Relaxed point defects in NaScTiO4 (Pnma)

Each is one defect in a periodic cell, named by the atoms that it adds and removes. Nearby atoms may have rearranged, and its site needn't be the most stable one. Unless it was free, the lattice is the bulk crystal's, which may come from another functional.

One O vacancy (Na16O63Sc16Ti16, charge +2), loosely relaxed in r2SCAN+rVV10:
111
Lattice="-9.4059 -6.0757 0 9.4059 -6.0757 0 0 -6.0757 10.7902" pbc="T T T"
O -3.607 -5.316 0.245
O 5.81 -8.373 0.283
O -3.599 -8.335 0.281
O 5.829 -5.316 0.274
O -0.7 -11.392 0.716
O -0.696 -8.359 0.721
O -0.696 -5.317 0.714
O -0.696 -2.274 0.722
Sc -5.522 -8.353 1.113
Sc 3.885 -8.354 1.114
Sc -5.518 -5.317 1.095
Sc 3.907 -5.317 1.105
Ti 0.555 -9.876 1.221
Ti -8.85 -6.828 1.22
Ti 0.564 -6.834 1.244
Ti 0.565 -3.795 1.244
Na -2.357 -6.827 1.513
Na -2.355 -3.81 1.519
O 1.768 -11.392 1.617
Na -2.404 -9.87 1.645
O 1.77 -8.353 1.65
Na 7.003 -6.837 1.648
O 1.773 -5.318 1.64
O 1.77 -2.282 1.651
O -5.023 -9.873 2.487
O 4.383 -6.835 2.488
O 4.299 -9.925 2.596
O -5.107 -6.783 2.596
O -0.282 -12.91 2.907
O -0.284 -9.876 2.907
O -0.326 -6.828 2.903
O -0.324 -3.806 2.903
Na 2.201 -9.765 3.704
O -2.895 -8.399 3.681
O 6.514 -8.308 3.683
Na -7.205 -6.941 3.705
O -3.035 -5.315 3.748
O -2.93 -11.392 3.757
Na 2.249 -6.805 3.78
Na 2.253 -3.832 3.78
Ti -4.179 -9.933 4.145
Ti 5.391 -9.719 4.065
Ti -4.018 -6.985 4.065
Ti 5.226 -6.777 4.146
Sc -0.742 -11.393 4.278
Sc -0.749 -8.364 4.283
Sc 8.658 -8.347 4.283
Sc -0.824 -5.317 4.282
O -5.363 -8.4 4.669
O 4.04 -8.308 4.669
O 3.992 -5.318 4.658
O 1.235 -11.393 5.137
O 1.068 -5.318 5.145
O -8.276 -8.372 5.152
O 1.129 -8.34 5.152
O -1.064 -12.897 5.628
O -1.064 -9.889 5.628
O 8.25 -9.858 5.63
O -1.156 -6.854 5.629
O 5.184 -10.072 5.938
O -4.219 -6.637 5.938
O -3.993 -12.892 6.13
O -3.992 -9.894 6.129
Sc 0.823 -12.914 6.507
Sc -8.636 -9.877 6.503
Sc 0.822 -9.873 6.507
Sc 0.77 -6.834 6.503
Ti -5.298 -8.384 6.645
Ti 4.106 -8.332 6.645
Ti -5.212 -11.396 6.675
Ti 4.101 -11.396 6.873
Na -2.225 -14.371 7.036
Na -2.228 -11.396 6.981
Na 7.098 -11.398 6.954
O -6.461 -9.861 7.04
Na -2.221 -8.424 7.04
O 2.944 -6.85 7.041
O 2.919 -12.93 7.141
O 2.919 -9.858 7.14
O 0.301 -14.427 7.869
O 0.298 -11.393 7.869
O 0.302 -8.359 7.869
O 0.305 -5.317 7.872
O 5.078 -8.401 8.245
O -4.327 -8.31 8.246
O -4.403 -11.392 8.33
O 5.038 -11.393 8.37
O -1.766 -15.949 9.149
O -1.766 -6.836 9.149
Na 2.415 -14.41 9.192
O -1.775 -12.912 9.153
Na -7 -11.385 9.196
O -1.774 -9.872 9.154
Na 2.416 -8.371 9.189
Na 2.361 -11.392 9.292
Ti -0.544 -14.43 9.543
Ti -0.572 -11.394 9.533
Ti 8.838 -11.394 9.532
Ti -0.542 -8.358 9.544
Sc -3.907 -12.919 9.688
Sc -3.905 -9.865 9.689
Sc 5.547 -9.849 9.75
Sc 5.548 -12.936 9.751
O 0.706 -15.947 10.051
O 0.703 -12.914 10.064
O 0.704 -9.871 10.064
O 0.708 -6.837 10.051
O -5.809 -12.915 10.55
O 3.614 -12.924 10.555
O -5.807 -9.869 10.552
O 3.614 -9.862 10.555

One Sc vacancy (Na16O64Sc15Ti16, charge -3), loosely relaxed in r2SCAN+rVV10:
111
Lattice="-9.4059 -6.0757 0 9.4059 -6.0757 0 0 -6.0757 10.7902" pbc="T T T"
O 5.832 -8.367 0.242
O -3.575 -8.344 0.24
O 5.8 -5.318 0.264
O -0.772 -11.394 0.725
O -0.733 -8.347 0.738
O -0.732 -2.287 0.739
O -0.685 -5.318 0.831
Sc 3.884 -8.511 1.043
Sc -5.523 -8.201 1.044
Sc 3.887 -5.319 1.1
Ti 0.529 -9.916 1.277
Ti 0.554 -6.857 1.261
Ti -8.879 -6.798 1.277
Ti 0.557 -3.782 1.262
Na -2.459 -9.86 1.621
Na 6.947 -6.854 1.625
Na -2.487 -6.808 1.599
Na -2.483 -3.828 1.597
O 1.633 -11.394 1.704
O 1.747 -8.378 1.661
O 1.773 -5.319 1.664
O 1.748 -2.259 1.663
O -5.018 -9.854 2.465
O 4.5 -9.831 2.493
O -4.902 -6.88 2.491
O 4.388 -6.857 2.465
O -0.371 -12.916 2.938
O -0.371 -9.87 2.937
O -0.302 -6.846 2.944
O -0.301 -3.79 2.943
O -2.942 -11.393 3.744
O -2.887 -5.317 3.742
Na 2.303 -9.91 3.767
O -2.916 -8.382 3.771
O 6.49 -8.329 3.771
Na 2.277 -6.86 3.777
Na -7.104 -6.79 3.764
Na 2.277 -3.775 3.781
Ti -4.165 -9.859 4.116
Ti 5.259 -9.888 4.084
Ti -4.15 -6.815 4.085
Ti 5.238 -6.843 4.118
Sc -0.819 -11.392 4.311
Sc -0.807 -8.36 4.319
Sc 8.601 -8.353 4.318
Sc -0.789 -5.317 4.31
O 4.008 -11.394 4.667
O 3.99 -8.361 4.66
O -5.417 -8.349 4.658
O 3.988 -5.318 4.655
O 1.129 -5.319 5.147
O 1.092 -11.393 5.174
O 1.098 -8.375 5.166
O -8.306 -8.336 5.165
O -1.119 -12.915 5.668
O -1.121 -9.874 5.671
O 8.312 -9.88 5.674
O -1.095 -6.831 5.674
O -4.004 -12.926 6.098
O -4.001 -9.862 6.098
O 5.405 -9.879 6.133
O -4.001 -6.835 6.134
Sc -8.571 -9.873 6.511
Sc 0.834 -6.84 6.513
Sc 0.767 -12.89 6.564
Ti -5.311 -11.405 6.641
Sc 0.766 -9.899 6.564
Ti 4.2 -8.388 6.612
Ti -5.204 -8.348 6.611
Ti 4.153 -11.405 6.661
Na -2.267 -14.442 7.031
Na -2.3 -11.401 6.971
Na 7.125 -11.394 7.015
O -6.459 -9.859 7.004
Na -2.268 -8.348 7.035
O 2.946 -6.858 7.008
O 2.933 -12.902 7.054
O 2.933 -9.888 7.052
O 0.411 -14.462 7.911
O 0.166 -11.394 7.916
O 0.409 -8.327 7.912
O 0.31 -5.318 7.88
O -4.378 -11.394 8.235
O 5.042 -11.394 8.311
O 5.073 -8.385 8.275
O -4.336 -8.328 8.276
O -1.752 -13.063 8.977
O -1.754 -9.725 8.978
O -1.758 -15.969 9.142
Na 2.464 -14.423 9.103
Na 2.462 -8.362 9.105
O -1.759 -6.817 9.142
Na 2.258 -11.386 9.261
Ti 8.831 -11.394 9.531
Ti -0.53 -14.424 9.554
Sc -3.924 -12.914 9.635
Sc -3.924 -9.873 9.636
Ti -0.531 -8.365 9.556
Sc 5.482 -12.918 9.711
Na -6.973 -11.393 9.674
Ti -0.919 -11.394 9.672
Sc 5.482 -9.871 9.71
O 0.697 -15.962 10.108
O 0.61 -12.883 10.101
O 0.608 -9.904 10.102
O 0.697 -6.826 10.108
O -5.741 -13.011 10.371
O -5.742 -9.778 10.371
O 3.578 -12.916 10.537
O -2.879 -11.393 10.536
O 3.58 -9.871 10.538

One Sc vacancy (Na16O64Sc15Ti16, charge -2, atomic moments summing to 0.8 μB), loosely relaxed in r2SCAN+rVV10:
111
Lattice="-9.4059 -6.0757 0 9.4059 -6.0757 0 0 -6.0757 10.7902" pbc="T T T"
O 5.806 -8.391 0.239
O -3.596 -8.323 0.238
O 5.775 -5.319 0.257
O -0.769 -11.394 0.724
O -0.726 -8.347 0.734
O -0.729 -2.288 0.734
O -0.667 -5.319 0.819
Sc 3.898 -8.497 1.113
Sc -5.511 -8.203 1.099
Sc 3.871 -5.315 1.117
Ti 0.536 -9.92 1.27
Ti 0.557 -6.858 1.254
Ti -8.869 -6.795 1.269
Ti 0.558 -3.781 1.255
Na -2.453 -9.86 1.611
Na 6.956 -6.85 1.616
Na -2.472 -6.807 1.612
Na -2.472 -3.83 1.615
O 1.631 -11.394 1.699
O 1.763 -8.384 1.656
O 1.777 -5.318 1.662
O 1.761 -2.254 1.654
O -5.021 -9.839 2.463
O 4.495 -9.847 2.504
O -4.906 -6.866 2.504
O 4.383 -6.869 2.465
O -0.363 -12.915 2.929
O -0.365 -9.872 2.928
O -0.295 -6.846 2.936
O -0.296 -3.79 2.935
O -2.95 -11.393 3.741
Na 2.295 -9.924 3.777
O -2.923 -8.38 3.77
O 6.482 -8.331 3.769
Na 2.269 -6.863 3.783
Na -7.108 -6.79 3.765
O -2.896 -5.316 3.761
Na 2.27 -3.782 3.783
Ti -4.16 -9.859 4.129
Ti 5.258 -9.886 4.106
Ti -4.148 -6.816 4.106
Ti 5.246 -6.842 4.134
Sc -0.81 -11.392 4.304
Sc -0.799 -8.36 4.31
Sc 8.608 -8.352 4.309
Sc -0.786 -5.318 4.305
O 4.01 -11.395 4.683
O -5.421 -8.351 4.664
O 3.986 -8.361 4.665
O 3.99 -5.318 4.657
O 1.127 -5.319 5.148
O 1.092 -11.394 5.176
O 1.1 -8.376 5.168
O -8.304 -8.337 5.167
O -1.12 -12.916 5.659
O -1.122 -9.871 5.661
O 8.311 -9.878 5.665
O -1.096 -6.833 5.666
O -4.002 -12.927 6.1
O -4.003 -9.858 6.099
O 5.401 -9.872 6.149
O -4.008 -6.842 6.152
Sc -8.583 -9.873 6.505
Sc 0.822 -6.84 6.506
Sc 0.762 -12.891 6.556
Ti -5.293 -11.404 6.636
Sc 0.76 -9.898 6.558
Ti 4.181 -8.388 6.617
Ti -5.226 -8.348 6.615
Ti 4.146 -11.406 6.666
Na -2.269 -14.446 7.018
Na -2.289 -11.398 6.956
Na 7.125 -11.39 7.012
O -6.461 -9.873 7.024
Na -2.279 -8.338 7.017
O 2.945 -6.842 7.025
O 2.93 -12.907 7.063
O 2.931 -9.883 7.063
O 0.403 -14.462 7.909
O 0.172 -11.394 7.92
O 0.405 -8.326 7.91
O 0.312 -5.318 7.888
O -4.359 -11.392 8.24
O 5.02 -11.395 8.327
O -4.375 -8.355 8.301
O 5.038 -8.361 8.298
O -1.747 -13.059 8.975
O -1.746 -9.727 8.973
O -1.771 -15.966 9.149
Na 2.439 -14.422 9.122
Na 2.448 -8.364 9.127
O -1.773 -6.821 9.149
Na 2.269 -11.384 9.259
Na -7.025 -11.398 9.38
Ti 8.82 -11.393 9.539
Ti -0.523 -14.435 9.556
Sc -3.852 -12.898 9.626
Sc -3.835 -9.891 9.623
Ti -0.522 -8.35 9.556
Sc 5.471 -12.925 9.705
Ti -0.874 -11.395 9.657
Sc 5.473 -9.864 9.705
O 0.702 -15.967 10.095
O 0.619 -12.889 10.09
O 0.618 -9.898 10.09
O 0.701 -6.821 10.095
O -5.75 -12.907 10.386
O -5.752 -9.872 10.382
O 3.574 -12.951 10.564
O -2.857 -11.395 10.562
O 3.575 -9.84 10.561

One Ti vacancy (Na16O64Sc16Ti15, charge -4), loosely relaxed in r2SCAN+rVV10:
111
Lattice="-9.4059 -6.0757 0 9.4059 -6.0757 0 0 -6.0757 10.7902" pbc="T T T"
O 5.828 -8.374 0.286
O -3.578 -8.335 0.285
O -3.583 -5.315 0.286
O 5.811 -5.316 0.336
O -0.695 -11.391 0.718
O -0.714 -8.36 0.739
O -0.697 -5.315 0.721
O -0.714 -2.271 0.739
Sc -5.477 -8.362 1.102
Sc 3.929 -8.346 1.103
Sc -5.486 -5.317 1.128
Sc 3.878 -5.315 1.066
Ti 0.541 -9.868 1.247
Ti -8.864 -6.834 1.247
Ti 0.527 -6.833 1.27
Ti 0.527 -3.794 1.269
O 1.756 -11.391 1.662
Na -2.467 -9.874 1.655
O 1.745 -8.351 1.66
Na -2.498 -6.853 1.695
Na 6.94 -6.837 1.653
O 1.73 -5.317 1.686
Na -2.498 -3.783 1.701
O 1.745 -2.282 1.659
O 4.37 -9.847 2.449
O -5.036 -6.863 2.45
O -5.076 -9.886 2.473
O 4.327 -6.82 2.473
O -0.318 -12.905 2.923
O -0.318 -9.876 2.923
O -0.359 -6.833 2.917
O -0.358 -3.797 2.917
O -2.941 -11.39 3.729
O -2.943 -8.41 3.693
O 6.466 -8.292 3.691
Na 2.259 -9.858 3.762
Na -7.142 -6.841 3.76
Na 2.292 -6.825 3.785
O -2.94 -5.317 3.782
Na 2.293 -3.806 3.778
Ti -4.165 -9.853 4.162
Ti 5.153 -9.941 4.241
Ti 5.24 -6.866 4.16
Ti -4.249 -6.784 4.24
Sc -0.831 -11.39 4.311
Sc -0.864 -8.353 4.307
Sc 8.543 -8.351 4.307
Sc -0.838 -5.314 4.329
O 4.015 -11.394 4.57
O -5.468 -8.365 4.652
O 3.94 -8.343 4.653
O 3.965 -5.315 4.658
O 1.116 -11.391 5.138
O -8.329 -8.367 5.106
O 1.074 -8.34 5.107
O 1.09 -5.315 5.126
O -1.103 -12.903 5.659
O -1.102 -9.876 5.659
O 8.305 -9.872 5.66
O -1.1 -6.832 5.659
O 5.513 -9.66 6.049
O -3.895 -7.049 6.049
O -3.978 -12.878 6.079
O -3.977 -9.905 6.079
Sc 0.864 -12.927 6.485
Sc -8.558 -9.871 6.489
Sc 0.865 -9.855 6.487
Sc 0.849 -6.836 6.49
Ti -5.255 -11.392 6.627
Ti 4.175 -8.465 6.664
Ti -5.232 -8.245 6.663
Na 6.74 -11.396 6.84
Na -2.264 -14.406 7.023
Na -2.301 -11.387 7.014
O -6.472 -9.952 7.038
Na -2.262 -8.372 7.021
O 2.934 -6.755 7.037
O 2.794 -13.246 7.16
O 2.794 -9.537 7.16
O 0.245 -14.445 7.857
O 0.394 -11.391 7.867
O 0.244 -8.337 7.858
O 0.36 -5.315 7.887
O -4.332 -11.392 8.32
O -4.32 -8.385 8.333
O 5.086 -8.323 8.334
O 5.201 -11.392 8.443
Na 2.928 -11.389 8.602
O -1.723 -12.89 9.147
Na -6.92 -11.389 9.132
O -1.724 -9.89 9.146
O -1.728 -15.942 9.19
Na 2.449 -14.417 9.169
Na 2.448 -8.357 9.168
O -1.728 -6.839 9.19
Ti -0.554 -14.422 9.539
Ti -0.44 -11.392 9.53
Ti 8.865 -11.393 9.514
Ti -0.555 -8.363 9.539
Sc -3.886 -12.912 9.7
Sc 5.521 -12.873 9.668
Sc -3.885 -9.871 9.7
Sc 5.521 -9.912 9.667
O 0.73 -15.94 10.076
O 0.715 -12.929 10.081
O 0.715 -9.852 10.081
O 0.729 -6.841 10.076
O -5.802 -12.904 10.53
O 3.598 -12.917 10.517
O -5.802 -9.88 10.531
O 3.598 -9.867 10.515

One Ti vacancy (Na16O64Sc16Ti15, charge -3, atomic moments summing to 0.8 μB), loosely relaxed in r2SCAN+rVV10:
111
Lattice="-9.4059 -6.0757 0 9.4059 -6.0757 0 0 -6.0757 10.7902" pbc="T T T"
O 5.813 -5.316 0.225
O 5.831 -8.369 0.274
O -3.574 -8.338 0.276
O -3.58 -5.316 0.287
O -0.712 -11.392 0.726
O -0.718 -8.358 0.738
O -0.701 -5.316 0.725
O -0.718 -2.275 0.738
Sc -5.501 -8.352 1.117
Sc 3.905 -8.356 1.118
Sc -5.486 -5.316 1.136
Sc 3.854 -5.316 1.054
Ti 0.535 -9.87 1.247
Ti -8.87 -6.833 1.247
Ti 0.52 -6.833 1.259
Ti 0.519 -3.793 1.258
O 1.752 -11.393 1.655
Na -2.457 -9.869 1.655
O 1.746 -8.351 1.651
Na -2.495 -6.846 1.696
Na 6.95 -6.841 1.65
O 1.742 -5.317 1.667
Na -2.494 -3.786 1.7
O 1.747 -2.283 1.651
O -5.053 -9.898 2.452
O 4.382 -9.843 2.452
O -5.026 -6.865 2.451
O 4.352 -6.811 2.453
O -0.318 -12.907 2.919
O -0.318 -9.874 2.919
O -0.35 -6.833 2.912
O -0.35 -3.799 2.912
O -2.938 -11.39 3.717
O -2.944 -8.4 3.71
O 6.465 -8.304 3.708
Na 2.263 -9.864 3.772
Na -7.139 -6.832 3.773
Na 2.291 -6.828 3.784
O -2.934 -5.317 3.793
Na 2.294 -3.807 3.776
Ti -4.155 -9.853 4.163
Ti 5.252 -6.865 4.163
Sc -0.825 -11.39 4.311
Ti 5.159 -9.947 4.254
Sc -0.854 -8.352 4.308
Sc 8.552 -8.352 4.308
Ti -4.242 -6.774 4.252
Sc -0.825 -5.316 4.321
O 4.012 -11.393 4.564
O -5.457 -8.36 4.66
O 3.95 -8.347 4.661
O 3.969 -5.316 4.651
O 1.115 -11.39 5.138
O -8.323 -8.367 5.108
O 1.082 -8.34 5.109
O 1.097 -5.316 5.126
O -1.096 -12.903 5.657
O -1.098 -9.876 5.657
O 8.31 -9.876 5.661
O -1.097 -6.829 5.661
O -3.973 -12.88 6.079
O -3.974 -9.903 6.078
O 5.499 -9.699 6.088
O -3.909 -7.012 6.085
Sc 0.864 -12.924 6.486
Sc -8.558 -9.869 6.488
Sc 0.862 -9.857 6.487
Sc 0.846 -6.838 6.488
Ti -5.252 -11.393 6.611
Ti 4.156 -8.462 6.659
Ti -5.252 -8.247 6.658
Na 6.853 -11.394 6.841
Na -2.268 -14.396 7.008
Na -2.291 -11.383 7.011
O -6.465 -9.947 7.042
Na -2.265 -8.376 7.009
O 2.94 -6.762 7.042
O 2.805 -13.229 7.173
O 2.803 -9.551 7.172
O 0.248 -14.446 7.86
O 0.38 -11.391 7.869
O 0.246 -8.336 7.861
O 0.345 -5.316 7.886
O -4.332 -11.392 8.314
O -4.32 -8.389 8.34
O 5.086 -8.32 8.341
O 5.174 -11.39 8.428
Na 2.839 -11.385 8.673
Na -6.929 -11.39 9.139
O -1.745 -15.94 9.18
Na 2.434 -14.433 9.173
O -1.734 -12.892 9.15
O -1.734 -9.891 9.15
Na 2.432 -8.344 9.174
O -1.746 -6.842 9.181
Ti -0.554 -14.417 9.535
Ti -0.449 -11.394 9.533
Ti 8.864 -11.394 9.521
Ti -0.556 -8.37 9.536
Sc 5.53 -12.975 9.695
Sc -3.893 -12.884 9.693
Sc -3.893 -9.901 9.693
Sc 5.531 -9.808 9.697
O 0.715 -15.947 10.071
O 0.716 -12.929 10.074
O 0.715 -9.854 10.073
O 0.715 -6.837 10.071
O -5.802 -12.904 10.536
O 3.614 -12.927 10.503
O -5.802 -9.879 10.536
O 3.613 -9.858 10.504

One interstitial O atom (Na16O65Sc16Ti16, charge -2), loosely relaxed in r2SCAN+rVV10:
113
Lattice="-9.4059 -6.0757 0 9.4059 -6.0757 0 0 -6.0757 10.7902" pbc="T T T"
O -3.607 -8.375 0.197
O -3.609 -5.324 0.196
O 5.775 -8.365 0.253
O 5.778 -5.339 0.256
O -0.794 -8.324 0.63
O -0.767 -11.339 0.708
O -0.794 -5.381 0.656
O -0.816 -2.393 0.661
Sc 3.845 -8.386 1.076
Sc 3.842 -5.311 1.079
Ti 0.37 -9.833 1.181
Sc -5.573 -8.296 1.153
Ti 0.558 -6.83 1.232
Sc -5.569 -5.396 1.154
Ti 0.349 -3.819 1.168
O 1.709 -2.636 1.311
O 1.729 -11.024 1.368
Ti -8.461 -6.816 1.365
Na -2.382 -6.858 1.466
Na 7.114 -6.86 1.518
Na -2.537 -9.879 1.639
O 1.708 -8.3 1.616
O 1.712 -5.392 1.626
Na -2.553 -3.843 1.649
O -6.77 -6.845 2.172
O -4.426 -6.852 2.358
O -5.028 -9.87 2.465
O 4.394 -9.894 2.463
O 4.335 -6.852 2.476
O -0.175 -12.931 2.875
O -0.378 -9.866 2.917
O -0.371 -6.85 2.89
O -0.363 -3.824 2.921
O -2.941 -11.423 3.714
Na 2.22 -9.938 3.673
O 6.465 -8.346 3.725
Na 2.205 -3.786 3.664
O -2.878 -8.449 3.833
Na 2.273 -6.857 3.76
O -2.876 -5.242 3.826
Ti -4.181 -9.869 4.144
Ti 5.225 -9.869 4.148
Ti -3.995 -6.829 4.08
Ti 5.265 -6.832 4.095
Na 2.405 -12.933 4.247
Sc -0.796 -11.4 4.262
Sc -0.784 -8.367 4.289
Sc 8.615 -8.375 4.263
Sc -0.785 -5.329 4.292
O 4.06 -11.439 4.618
O -5.348 -8.341 4.64
O 3.989 -5.312 4.648
O 3.992 -8.388 4.663
O 1.09 -11.391 5.136
O -8.314 -8.392 5.143
O 1.124 -8.368 5.128
O 1.122 -5.334 5.129
O -1.124 -12.925 5.606
O -1.094 -9.899 5.642
O 8.31 -9.875 5.647
O -1.103 -6.848 5.65
O -4.009 -12.911 6.082
O -4 -9.892 6.117
O 5.402 -9.898 6.121
O -3.952 -6.838 6.16
Sc 0.751 -12.929 6.496
Sc -8.601 -9.903 6.496
Sc 0.81 -9.883 6.488
Sc 0.804 -6.85 6.499
Ti -5.248 -11.464 6.619
Ti 4.233 -11.488 6.619
Ti -5.246 -8.417 6.639
Ti 4.101 -8.43 6.647
Na -2.318 -14.434 6.949
O 2.932 -12.934 6.95
Na -2.274 -11.394 7.001
O -6.469 -9.88 7.025
O 2.932 -9.897 7.029
Na -2.275 -8.373 6.988
O 2.93 -6.856 7.023
Na 7.192 -11.392 7.062
O 0.3 -14.44 7.836
O 0.305 -11.415 7.821
O 0.319 -8.354 7.871
O 0.336 -5.351 7.876
O -4.402 -11.4 8.277
O 4.986 -11.418 8.318
O -4.418 -8.356 8.3
O 5.008 -8.376 8.269
O -1.798 -12.935 9.039
O -1.817 -9.872 9.045
O -1.809 -15.977 9.067
Na 2.442 -11.38 9.13
O -1.77 -6.857 9.139
Na 2.373 -14.44 9.185
Na -6.968 -11.376 9.181
Na 2.352 -8.383 9.268
Ti -0.643 -14.539 9.474
Ti -0.545 -11.514 9.502
Ti -0.624 -8.476 9.523
Ti 8.904 -11.512 9.594
Sc -3.928 -12.928 9.667
Sc 5.493 -12.929 9.703
Sc -3.935 -9.895 9.689
Sc 5.475 -9.88 9.692
O 0.641 -15.928 9.98
O 0.692 -12.906 10.017
O 0.63 -9.948 9.967
O 0.722 -6.831 10.138
O -5.807 -12.921 10.46
O 3.572 -12.922 10.516
O -5.814 -9.886 10.519
O 3.593 -9.886 10.522

One interstitial O atom (Na16O65Sc16Ti16, charge -1, atomic moments summing to 0.9 μB), loosely relaxed in r2SCAN+rVV10:
113
Lattice="-9.4059 -6.0757 0 9.4059 -6.0757 0 0 -6.0757 10.7902" pbc="T T T"
O -3.598 -8.374 0.193
O 5.799 -8.368 0.245
O -3.6 -5.327 0.195
O 5.794 -5.336 0.245
O -0.701 -11.409 0.715
O -0.781 -8.343 0.66
O -0.782 -5.36 0.674
O -0.697 -2.292 0.702
Sc 3.866 -8.382 1.073
Sc -5.534 -8.334 1.092
Sc -5.536 -5.366 1.091
Sc 3.861 -5.318 1.072
Ti 0.427 -9.836 1.211
Ti 0.539 -6.85 1.237
Ti 0.42 -3.861 1.21
Ti -8.737 -6.847 1.292
O 1.781 -11.033 1.52
Na -2.421 -6.857 1.516
O 1.785 -2.677 1.51
Na -2.515 -9.884 1.629
O 1.716 -8.307 1.619
Na 7.034 -6.858 1.561
O 1.714 -5.398 1.623
Na -2.518 -3.837 1.637
O -7.036 -6.866 2.084
O -4.997 -9.876 2.446
O 4.409 -9.898 2.446
O -4.58 -6.85 2.362
O 4.346 -6.85 2.465
O -0.322 -12.928 2.886
O -0.4 -9.872 2.902
O -0.373 -6.851 2.894
O -0.398 -3.824 2.904
O -2.951 -11.42 3.724
Na 2.233 -9.913 3.696
O 6.453 -8.349 3.729
Na 2.232 -3.787 3.694
O -2.899 -8.418 3.804
Na 2.269 -6.85 3.754
O -2.897 -5.271 3.8
Ti -4.18 -9.863 4.131
Ti 5.225 -9.861 4.133
Ti -4.034 -6.824 4.083
Ti 5.255 -6.826 4.102
Na 2.392 -12.924 4.211
Sc -0.82 -11.395 4.274
Sc -0.8 -8.37 4.291
Sc 8.587 -8.38 4.276
Sc -0.799 -5.328 4.292
O 4.037 -11.429 4.617
O -5.373 -8.352 4.632
O 3.983 -5.313 4.644
O 3.982 -8.389 4.652
O 1.077 -11.397 5.136
O -8.327 -8.378 5.137
O 1.114 -8.368 5.123
O 1.114 -5.331 5.123
O -1.128 -12.925 5.627
O -1.104 -9.89 5.651
O 8.302 -9.884 5.654
O -1.103 -6.848 5.651
O -4.012 -12.916 6.077
O -4 -9.887 6.106
O 5.401 -9.896 6.107
O -3.968 -6.841 6.132
Sc 0.751 -12.928 6.507
Sc -8.598 -9.895 6.484
Sc 0.808 -9.883 6.482
Sc 0.811 -6.851 6.485
Ti -5.252 -11.463 6.615
Ti 4.211 -11.482 6.615
Ti -5.241 -8.423 6.631
Ti 4.118 -8.434 6.629
Na -2.31 -14.439 6.968
O 2.934 -12.933 6.956
Na -2.281 -11.393 6.992
Na 7.168 -11.396 7.032
O -6.467 -9.884 7.023
O 2.934 -9.893 7.027
Na -2.268 -8.361 7.002
O 2.935 -6.857 7.028
O 0.316 -11.405 7.845
O 0.316 -14.448 7.853
O 0.336 -8.357 7.873
O 0.345 -5.345 7.871
O -4.383 -11.399 8.267
O 5.005 -11.42 8.301
O -4.4 -8.358 8.293
O 5.022 -8.378 8.264
O -1.78 -15.988 9.092
O -1.78 -12.933 9.059
Na 2.435 -11.385 9.136
O -1.781 -9.869 9.092
O -1.752 -6.854 9.138
Na 2.399 -14.44 9.17
Na -6.962 -11.381 9.158
Na 2.414 -8.368 9.179
Ti -0.602 -14.521 9.497
Ti -0.555 -11.486 9.509
Ti -0.559 -8.45 9.529
Sc -3.906 -12.927 9.646
Ti 8.893 -11.483 9.55
Sc 5.507 -12.928 9.691
Sc -3.911 -9.892 9.675
Sc 5.494 -9.887 9.674
O 0.666 -15.936 10.018
O 0.684 -12.915 10.033
O 0.665 -9.926 10.016
O 0.743 -6.836 10.092
O -5.79 -12.926 10.46
O 3.585 -12.926 10.511
O -5.801 -9.889 10.507
O 3.605 -9.885 10.505
